Relaxed structures: Fm-3m SrO(100) on Pnma Ba3GeO(010)

4 cells of SrO(100) on 1 of Ba3GeO(010), with [01-1] along [001]; the film is strained by +4.2% and +3.1% in the plane and −1.6% along its normal. The learned potential PET-MAD placed the film on the substrate, for up to three pairs of terminations. DFT then relaxed up to 6 Å on each side of the interface, with the rest of the substrate held and the rest of the film rigid, and the same atoms of each slab alone.

The interface (30 Ba, 10 Ge, 38 O and 28 Sr atoms), relaxed in r2SCAN+rVV10:
106
Lattice="7.5074 0 0 0 7.5859 0 0 0 57.6" pbc="T T F"
O 4.145 3.684 6.993
Ba 5.199 1.669 7.055
Ba 5.694 5.381 7.162
Ba 2.91 3.92 9.133
Ba 0.664 0.147 9.313
Ge 7.208 3.423 9.291
Ge 3.862 7.307 9.389
Ba 5.333 1.646 11.545
Ba 5.843 5.399 11.521
O 0.057 7.572 11.875
O 3.684 3.782 11.97
Ba 1.61 2.164 12.365
Ba 2.143 5.957 12.365
Ge 3.682 0.236 14.638
Ba 4.296 3.687 14.638
Ge 0.071 4.029 14.638
Ba 6.965 7.48 14.638
Ba 1.61 2.164 16.911
Ba 2.143 5.957 16.911
O 0 0 17.313
O 3.754 3.793 17.313
Ba 5.364 1.629 17.716
Ba 5.897 5.422 17.716
Ba 0.542 0.106 19.988
Ge 7.436 3.557 19.988
Ba 3.212 3.899 19.988
Ge 3.825 7.35 19.988
Ba 5.364 1.629 22.261
Ba 5.897 5.422 22.261
O 0 0 22.664
O 3.754 3.793 22.664
Ba 1.61 2.164 23.066
Ba 2.143 5.957 23.066
Ge 3.682 0.236 25.339
Ba 4.296 3.687 25.339
Ge 0.071 4.029 25.339
Ba 6.965 7.48 25.339
Ba 1.61 2.164 27.612
Ba 2.143 5.957 27.612
O 3.707 3.787 27.998
O 0.058 0.001 28.105
Ba 5.363 1.687 28.414
Ba 5.816 5.44 28.437
Ba 0.66 0.067 30.639
Ge 3.814 7.369 30.572
Ge 7.262 3.533 30.672
Ba 2.946 3.849 30.812
Ba 5.388 1.736 32.767
Ba 5.594 5.519 32.77
O 4.087 3.7 33.052
O 5.62 1.624 35.417
Sr 3.532 3.635 35.385
O 5.635 5.579 35.426
Sr 0.019 3.593 35.48
Sr 3.562 7.397 35.5
O 1.792 1.689 35.63
O 1.775 5.522 35.633
Sr 7.506 7.402 35.602
Sr 1.819 1.728 38.041
Sr 5.54 1.725 37.962
O 3.706 3.61 37.997
O 7.424 3.6 37.957
Sr 1.814 5.486 38.043
Sr 5.545 5.486 37.964
O 3.686 7.396 37.963
O 7.43 7.401 38.008
O 1.805 1.709 40.529
O 5.559 1.709 40.529
Sr 3.682 3.606 40.529
Sr 7.436 3.606 40.529
O 1.805 5.502 40.529
O 5.559 5.502 40.529
Sr 3.682 7.399 40.529
Sr 7.436 7.399 40.529
Sr 1.805 1.709 43.062
Sr 5.559 1.709 43.062
O 3.682 3.606 43.062
O 7.436 3.606 43.062
Sr 1.805 5.502 43.062
Sr 5.559 5.502 43.062
O 3.682 7.399 43.062
O 7.436 7.399 43.062
O 1.805 1.709 45.594
O 5.559 1.709 45.594
Sr 3.682 3.606 45.594
Sr 7.436 3.606 45.594
O 1.805 5.502 45.594
O 5.559 5.502 45.594
Sr 3.682 7.399 45.594
Sr 7.436 7.399 45.594
Sr 1.808 1.713 48.131
Sr 5.561 1.713 48.131
O 3.677 3.604 48.138
O 7.431 3.604 48.138
Sr 1.808 5.506 48.131
Sr 5.561 5.506 48.131
O 3.677 7.397 48.138
O 7.431 7.397 48.138
O 1.802 1.701 50.572
O 5.556 1.701 50.572
Sr 3.68 3.606 50.625
Sr 7.434 3.606 50.625
O 1.802 5.494 50.572
O 5.556 5.494 50.572
Sr 3.68 7.399 50.625
Sr 7.434 7.399 50.625

The strained slab of Fm-3m SrO(100) alone (28 O and 28 Sr atoms), relaxed in r2SCAN+rVV10:
56
Lattice="7.5074 0 0 0 7.5859 0 0 0 28.8" pbc="T T F"
Sr 3.694 3.598 6.847
Sr 7.447 3.598 6.847
Sr 3.694 7.391 6.847
Sr 7.447 7.391 6.847
O 1.817 1.697 6.895
O 5.57 1.697 6.895
O 1.817 5.49 6.895
O 5.57 5.49 6.895
Sr 1.817 1.701 9.339
Sr 5.57 1.701 9.339
O 3.694 3.597 9.315
O 7.447 3.597 9.315
Sr 1.817 5.494 9.339
Sr 5.57 5.494 9.339
O 3.694 7.39 9.315
O 7.447 7.39 9.315
O 1.818 1.701 11.868
O 5.571 1.701 11.868
Sr 3.695 3.597 11.868
Sr 7.448 3.597 11.868
O 1.818 5.494 11.868
O 5.571 5.494 11.868
Sr 3.695 7.39 11.868
Sr 7.448 7.39 11.868
Sr 1.818 1.701 14.4
Sr 5.571 1.701 14.4
O 3.695 3.597 14.4
O 7.448 3.597 14.4
Sr 1.818 5.494 14.4
Sr 5.571 5.494 14.4
O 3.695 7.39 14.4
O 7.448 7.39 14.4
O 1.818 1.701 16.933
O 5.571 1.701 16.933
Sr 3.695 3.597 16.933
Sr 7.448 3.597 16.933
O 1.818 5.494 16.933
O 5.571 5.494 16.933
Sr 3.695 7.39 16.933
Sr 7.448 7.39 16.933
Sr 1.82 1.704 19.47
Sr 5.574 1.704 19.47
O 3.689 3.596 19.476
O 7.443 3.596 19.476
Sr 1.82 5.497 19.47
Sr 5.574 5.497 19.47
O 3.689 7.389 19.476
O 7.443 7.389 19.476
O 1.815 1.693 21.911
O 5.569 1.693 21.911
O 1.815 5.486 21.911
O 5.569 5.486 21.911
Sr 3.693 3.598 21.963
Sr 7.446 3.598 21.963
Sr 3.693 7.391 21.963
Sr 7.446 7.391 21.963
